Relaxed crystal structures

YNi2Au3 (P-3m1), relaxed in r2SCAN:
{"group": "P-3m1", "cell": {"a": 4.443, "c": 5.889}, "sites": [["Y", "1a", 0, 0, 0], ["Ni", "2d", "1/3", "2/3", 0.286], ["Au", "1b", 0, 0, 0.5], ["Au", "2d", "1/3", "2/3", 0.7333]]}

YNi2Au3 (P6/mmm), relaxed in r2SCAN:
{"group": "P6/mmm", "cell": {"a": 5.376, "c": 4.185}, "sites": [["Y", "1a", 0, 0, 0], ["Ni", "2c", "1/3", "2/3", 0], ["Au", "3g", 0.5, 0, 0.5]]}

YNi2Au3 (Imm2), relaxed in r2SCAN:
{"group": "Imm2", "cell": {"a": 5.107, "b": 5.411, "c": 7.17}, "sites": [["Y", "2a", 0, 0, 0], ["Au", "2b", 0, 0.5, 0.7689], ["Ni", "4c", 0.2506, 0, 0.6267], ["Au", "4d", 0, 0.2498, 0.3803]]}

YNi2Au3 (C2221), relaxed in r2SCAN:
{"group": "C222_1", "cell": {"a": 7.409, "b": 7.427, "c": 7.208}, "sites": [["Y", "4a", 0.2415, 0, 0], ["Au", "4b", 0, 0.7229, 0.25], ["Ni", "8c", 0.8919, 0.6111, 0.6216], ["Au", "8c", 0.6393, 0.3603, 0.6222]]}

YNi2Au3 (F-43m), relaxed in r2SCAN:
{"group": "F-43m", "cell": {"a": 14.693}, "sites": [["Y", "4a", 0, 0, 0], ["Y", "4b", 0.5, 0.5, 0.5], ["Y", "24g", 0.0022, 0.25, 0.25], ["Au", "16e", 0.1193, 0.1193, 0.1193], ["Au", "16e", 0.6256, 0.6256, 0.6256], ["Ni", "16e", 0.3074, 0.3074, 0.3074], ["Au", "16e", 0.8179, 0.8179, 0.8179], ["Ni", "48h", 0.0586, 0.0586, 0.824], ["Au", "48h", 0.065, 0.065, 0.3013]]}

YNi2Au3 (Pca21), relaxed in r2SCAN:
{"group": "Pca2_1", "cell": {"a": 8.856, "b": 5.237, "c": 8.561}, "sites": [["Y", "4a", 0.5864, 0.7536, 0.0625], ["Au", "4a", 0.5763, 0.7277, 0.4313], ["Au", "4a", 0.253, 0.7298, -0.0118], ["Au", "4a", 0.3419, 0.0238, 0.2426], ["Ni", "4a", 0.3454, 0.5083, 0.2411], ["Ni", "4a", 0.0864, 0.714, 0.2375]]}

YNi2Au3 (Pc), relaxed in r2SCAN:
{"group": "Pc", "cell": {"a": 5.25, "b": 8.951, "c": 8.488, "beta": 90.32}, "sites": [["Y", "2a", 0, 0.3265, 0.0625], ["Y", "2a", 0.5209, 0.8326, 0.0656], ["Au", "2a", 0.0384, 0.3166, 0.4274], ["Au", "2a", 0.4843, 0.8443, 0.4577], ["Ni", "2a", 0.0407, -0.0049, -0.0083], ["Au", "2a", 0.4754, 0.4964, -0.0112], ["Ni", "2a", 0.2568, 0.0898, 0.2458], ["Au", "2a", 0.7515, 0.0887, 0.2507], ["Au", "2a", 0.0415, 0.8313, 0.246], ["Au", "2a", 0.7701, 0.5725, 0.2427], ["Ni", "2a", 0.2522, 0.5734, 0.2382], ["Ni", "2a", 0.4752, 0.3277, 0.2404]]}

YNi2Au3 (Cm), relaxed in r2SCAN:
{"group": "Cm", "cell": {"a": 14.593, "b": 10.389, "c": 5.229, "beta": 90.07}, "sites": [["Y", "2a", 0, 0, 0], ["Y", "2a", -0.0009, 0.5, -0.002], ["Y", "4b", 0.2489, 0.2463, 0.513], ["Au", "2a", 0.1194, 0, 0.4688], ["Au", "2a", 0.1244, 0.5, 0.4982], ["Au", "4b", 0.3756, 0.2567, 0.0257], ["Ni", "2a", 0.3007, 0, 0.2733], ["Ni", "2a", 0.3218, 0.5, 0.2409], ["Au", "4b", 0.5627, 0.2657, 0.752], ["Au", "2a", 0.3042, 0, 0.7821], ["Au", "2a", 0.3186, 0.5, 0.7336], ["Ni", "4b", 0.5608, 0.2626, 0.2533], ["Ni", "4b", 0.1844, 0.1177, 0.0444], ["Au", "4b", 0.1906, 0.6325, 0.0314], ["Ni", "4b", 0.4419, 0.3828, 0.468], ["Au", "4b", 0.4351, 0.1326, 0.484]]}

YNi2Au3 (Cm), relaxed in r2SCAN:
{"group": "Cm", "cell": {"a": 9.063, "b": 15.754, "c": 5.162, "beta": 126.34}, "sites": [["Y", "2a", 0.125, 0, 0.375], ["Y", "4b", 0.1207, 0.3326, 0.3898], ["Au", "2a", 0.8508, 0, 0.6143], ["Au", "4b", 0.8732, 0.3306, 0.6247], ["Au", "4b", -0.0023, 0.1732, 0.0122], ["Au", "4b", 0.2518, 0.0875, -0.0093], ["Au", "4b", 0.7367, 0.0869, 0.0166], ["Ni", "2a", 0.4946, 0, 0.002], ["Ni", "4b", 0.2449, 0.2496, 0.0108], ["Ni", "2a", 0.4941, 0, 0.5075], ["Ni", "4b", 0.4957, 0.3217, 0.5113]]}
